Relaxed structures: Fm-3m Cu(111) on P-3m1 CaCd2Sb2(01-11)

14 cells of Cu(111) on 2 of CaCd2Sb2(01-11), with [2-1-1] along [1-213]; the film is strained by +3.1% and +0.6% in the plane and −1.1% along its normal. The learned potential PET-MAD placed the film on the substrate, for up to three pairs of terminations. DFT then relaxed up to 6 Å on each side of the interface, with the rest of the substrate held and the rest of the film rigid, and the same atoms of each slab alone.

The interface (14 Ca, 28 Cd, 84 Cu and 28 Sb atoms), relaxed in r2SCAN+rVV10:
154
Lattice="-2.3329 8.5888 0 -9.3315 0 0 0 0 50.4" pbc="T T F"
Sb -6.997 5.368 7.151
Sb -2.331 5.368 7.151
Cd -9.332 5.373 8.689
Cd -4.666 5.373 8.689
Cd -7 7.442 9.069
Cd -2.334 7.442 9.069
Ca -6.998 2.968 9.295
Ca -2.332 2.968 9.295
Sb -9.334 8.561 10.314
Sb -4.668 8.561 10.314
Sb -9.334 3.844 11.153
Sb -4.668 3.844 11.153
Cd -9.329 6.563 12.37
Cd -4.663 6.563 12.37
Ca -9.331 0.892 12.471
Ca -4.666 0.892 12.471
Cd -7 4.038 12.751
Cd -2.334 4.038 12.751
Sb -6.999 6.655 14.062
Sb -2.333 6.655 14.062
Sb -6.999 1.865 14.561
Sb -2.333 1.865 14.561
Cd -6.999 4.493 15.962
Cd -2.333 4.493 15.962
Ca -9.332 7.604 16.094
Ca -4.666 7.604 16.094
Cd -9.332 2.126 16.227
Cd -4.666 2.126 16.227
Sb -9.332 4.754 17.628
Sb -4.666 4.754 17.628
Sb -6.999 8.553 18.126
Sb -2.333 8.553 18.126
Cd -9.332 2.592 19.527
Cd -4.666 2.592 19.527
Ca -6.999 5.703 19.66
Ca -2.333 5.703 19.66
Cd -6.999 0.225 19.792
Cd -2.333 0.225 19.792
Sb -6.999 2.853 21.193
Sb -2.333 2.853 21.193
Sb -9.332 6.652 21.692
Sb -4.666 6.652 21.692
Cd -6.999 0.691 23.093
Cd -2.333 0.691 23.093
Ca -9.332 3.802 23.225
Ca -4.666 3.802 23.225
Cd -6.999 6.913 23.358
Cd -2.333 6.913 23.358
Sb -9.332 0.952 24.759
Sb -4.666 0.952 24.759
Sb -6.999 4.751 25.257
Sb -2.333 4.751 25.257
Cd -2.332 7.39 26.639
Cd -7.008 7.393 26.651
Ca -7.009 1.858 26.785
Ca -2.31 1.876 26.777
Cd -9.347 4.869 26.923
Cd -4.686 4.934 26.878
Sb -9.342 7.609 28.294
Sb -4.657 7.652 28.285
Sb -4.67 2.682 28.808
Sb -9.329 2.645 28.916
Cd -8.795 5.262 29.833
Cd -4.139 5.282 29.766
Ca -7.07 8.581 30.363
Ca -2.38 8.505 30.454
Cd -2.461 2.506 30.817
Cd -6.965 2.55 30.817
Sb -1.833 5.508 31.3
Sb -6.457 5.647 31.289
Cu -6.406 0.924 33.054
Cu -3.904 1.542 33.086
Cu -5.759 3.427 33.13
Cu -4.455 8.361 33.149
Cu -1.381 2.097 33.18
Cu -8.217 2.717 33.218
Cu -3.207 3.993 33.162
Cu -9.47 7.07 33.176
Cu -6.927 7.628 33.174
Cu -8.876 0.363 33.285
Cu -10.062 4.505 33.331
Cu -4.999 5.883 33.325
Cu -2.652 6.639 33.347
Cu -7.7 5.174 33.389
Cu -5.319 1.974 35.141
Cu -3.529 0.124 35.191
Cu -1.006 0.722 35.234
Cu -2.828 2.575 35.202
Cu -9.646 3.144 35.244
Cu -4.656 4.39 35.215
Cu -8.345 8.1 35.165
Cu -7.785 1.342 35.26
Cu -7.154 3.768 35.282
Cu -2.205 5.054 35.258
Cu -9.05 5.654 35.299
Cu -6.517 6.251 35.284
Cu -4.041 6.916 35.296
Cu -10.817 7.509 35.302
Cu -4.923 0.542 37.215
Cu -2.425 1.145 37.231
Cu -4.245 2.98 37.243
Cu -1.748 3.599 37.243
Cu -9.237 1.757 37.261
Cu -6.724 2.363 37.255
Cu -8.581 4.213 37.276
Cu -6.078 4.824 37.264
Cu -3.603 5.44 37.267
Cu -10.436 6.055 37.283
Cu -7.93 6.684 37.264
Cu -5.439 7.3 37.277
Cu -2.922 7.902 37.277
Cu -9.73 8.513 37.271
Cu -8.834 0.35 39.278
Cu -6.335 0.963 39.278
Cu -3.835 1.577 39.278
Cu -1.336 2.191 39.278
Cu -8.168 2.804 39.278
Cu -5.668 3.417 39.278
Cu -3.169 4.031 39.278
Cu -10.001 4.644 39.278
Cu -7.501 5.258 39.278
Cu -5.002 5.871 39.278
Cu -2.502 6.485 39.278
Cu -9.334 7.098 39.278
Cu -6.835 7.712 39.278
Cu -4.335 8.325 39.278
Cu -3.431 0.144 41.288
Cu -0.931 0.757 41.288
Cu -7.763 1.371 41.288
Cu -5.264 1.984 41.288
Cu -2.764 2.598 41.288
Cu -9.596 3.211 41.288
Cu -7.097 3.824 41.288
Cu -4.597 4.438 41.288
Cu -2.098 5.051 41.288
Cu -8.93 5.665 41.288
Cu -6.43 6.278 41.288
Cu -3.931 6.892 41.288
Cu -10.763 7.505 41.288
Cu -8.263 8.119 41.288
Cu -4.855 0.558 43.286
Cu -2.356 1.172 43.286
Cu -9.188 1.785 43.286
Cu -6.688 2.399 43.286
Cu -4.189 3.012 43.286
Cu -1.689 3.626 43.286
Cu -8.521 4.239 43.286
Cu -6.022 4.853 43.286
Cu -3.522 5.466 43.286
Cu -10.354 6.08 43.286
Cu -7.855 6.693 43.286
Cu -5.355 7.307 43.286
Cu -2.856 7.92 43.286
Cu -9.688 8.534 43.286

The slab of P-3m1 CaCd2Sb2(01-11) alone (14 Ca, 28 Cd and 28 Sb atoms), relaxed in r2SCAN+rVV10:
70
Lattice="-2.3329 8.5888 0 -9.3315 0 0 0 0 38.4" pbc="T T F"
Sb -6.997 5.368 6.694
Sb -2.331 5.368 6.694
Cd -9.332 5.373 8.231
Cd -4.666 5.373 8.231
Cd -7 7.442 8.611
Cd -2.334 7.442 8.611
Ca -6.998 2.968 8.837
Ca -2.332 2.968 8.837
Sb -9.334 8.561 9.857
Sb -4.668 8.561 9.857
Sb -9.334 3.844 10.695
Sb -4.668 3.844 10.695
Cd -9.329 6.563 11.912
Cd -4.663 6.563 11.912
Ca -9.331 0.892 12.013
Ca -4.666 0.892 12.013
Cd -7 4.038 12.293
Cd -2.334 4.038 12.293
Sb -6.999 6.655 13.604
Sb -2.333 6.655 13.604
Sb -6.999 1.865 14.103
Sb -2.333 1.865 14.103
Cd -6.999 4.493 15.504
Cd -2.333 4.493 15.504
Ca -9.332 7.604 15.636
Ca -4.666 7.604 15.636
Cd -9.332 2.126 15.769
Cd -4.666 2.126 15.769
Sb -9.332 4.754 17.17
Sb -4.666 4.754 17.17
Sb -6.999 8.553 17.668
Sb -2.333 8.553 17.668
Cd -9.332 2.592 19.07
Cd -4.666 2.592 19.07
Ca -6.999 5.703 19.202
Ca -2.333 5.703 19.202
Cd -6.999 0.225 19.334
Cd -2.333 0.225 19.334
Sb -6.999 2.853 20.735
Sb -2.333 2.853 20.735
Sb -9.332 6.652 21.234
Sb -4.666 6.652 21.234
Cd -6.999 0.691 22.635
Cd -2.333 0.691 22.635
Ca -9.332 3.802 22.767
Ca -4.666 3.802 22.767
Cd -6.999 6.913 22.9
Cd -2.333 6.913 22.9
Sb -9.332 0.952 24.301
Sb -4.666 0.952 24.301
Sb -6.999 4.751 24.8
Sb -2.333 4.751 24.8
Cd -7.002 7.353 26.092
Cd -2.342 7.353 26.092
Ca -6.998 1.919 26.396
Ca -2.33 1.914 26.397
Cd -9.332 4.847 26.514
Cd -4.666 4.847 26.518
Sb -9.337 7.569 27.712
Sb -4.671 7.563 27.722
Sb -9.325 2.826 28.554
Sb -4.657 2.819 28.551
Ca -7.008 8.416 29.58
Ca -2.335 8.42 29.58
Cd -6.987 3.992 29.733
Cd -2.335 3.994 29.734
Cd -9.331 6.008 30.18
Cd -4.665 6.032 30.22
Sb -7.007 6.002 31.705
Sb -2.321 6.005 31.705

The strained slab of Fm-3m Cu(111) alone (84 Cu atoms), relaxed in r2SCAN+rVV10:
84
Lattice="-2.3329 8.5888 0 -9.3315 0 0 0 0 23.04" pbc="T T F"
Cu -8.918 0.323 6.468
Cu -6.418 0.936 6.468
Cu -3.918 1.55 6.468
Cu -1.419 2.163 6.468
Cu -8.251 2.777 6.468
Cu -5.752 3.39 6.469
Cu -3.252 4.003 6.468
Cu -10.085 4.617 6.468
Cu -7.585 5.231 6.469
Cu -5.086 5.844 6.469
Cu -2.587 6.458 6.469
Cu -9.418 7.071 6.468
Cu -6.918 7.685 6.468
Cu -4.418 8.297 6.469
Cu -3.504 0.117 8.477
Cu -1.005 0.731 8.477
Cu -7.837 1.344 8.477
Cu -5.337 1.957 8.477
Cu -2.837 2.571 8.477
Cu -9.67 3.184 8.476
Cu -7.17 3.798 8.477
Cu -4.671 4.411 8.477
Cu -2.171 5.025 8.477
Cu -9.004 5.638 8.477
Cu -6.504 6.252 8.477
Cu -4.005 6.865 8.477
Cu -10.837 7.479 8.477
Cu -8.337 8.092 8.477
Cu -4.92 0.52 10.497
Cu -2.421 1.134 10.497
Cu -9.252 1.748 10.497
Cu -6.752 2.361 10.497
Cu -4.253 2.974 10.497
Cu -1.753 3.588 10.497
Cu -8.585 4.201 10.497
Cu -6.086 4.815 10.497
Cu -3.586 5.428 10.497
Cu -10.418 6.042 10.497
Cu -7.919 6.655 10.497
Cu -5.42 7.269 10.497
Cu -2.92 7.883 10.497
Cu -9.752 8.496 10.497
Cu -8.84 0.334 12.524
Cu -6.34 0.947 12.524
Cu -3.841 1.561 12.524
Cu -1.341 2.174 12.524
Cu -8.173 2.788 12.524
Cu -5.674 3.401 12.524
Cu -3.174 4.015 12.524
Cu -10.006 4.628 12.524
Cu -7.507 5.242 12.524
Cu -5.007 5.855 12.524
Cu -2.508 6.469 12.524
Cu -9.34 7.082 12.524
Cu -6.84 7.696 12.524
Cu -4.341 8.309 12.524
Cu -3.436 0.128 14.534
Cu -0.937 0.741 14.534
Cu -7.769 1.354 14.534
Cu -5.269 1.968 14.534
Cu -2.77 2.581 14.534
Cu -9.602 3.195 14.534
Cu -7.102 3.808 14.534
Cu -4.603 4.422 14.534
Cu -2.103 5.035 14.534
Cu -8.935 5.649 14.534
Cu -6.436 6.262 14.534
Cu -3.936 6.876 14.534
Cu -10.768 7.489 14.534
Cu -8.269 8.103 14.534
Cu -4.861 0.542 16.532
Cu -2.361 1.156 16.532
Cu -9.193 1.769 16.532
Cu -6.694 2.383 16.532
Cu -4.194 2.996 16.532
Cu -1.695 3.61 16.532
Cu -8.527 4.223 16.532
Cu -6.027 4.837 16.532
Cu -3.528 5.45 16.532
Cu -10.36 6.064 16.532
Cu -7.86 6.677 16.532
Cu -5.361 7.29 16.532
Cu -2.861 7.904 16.532
Cu -9.693 8.518 16.532
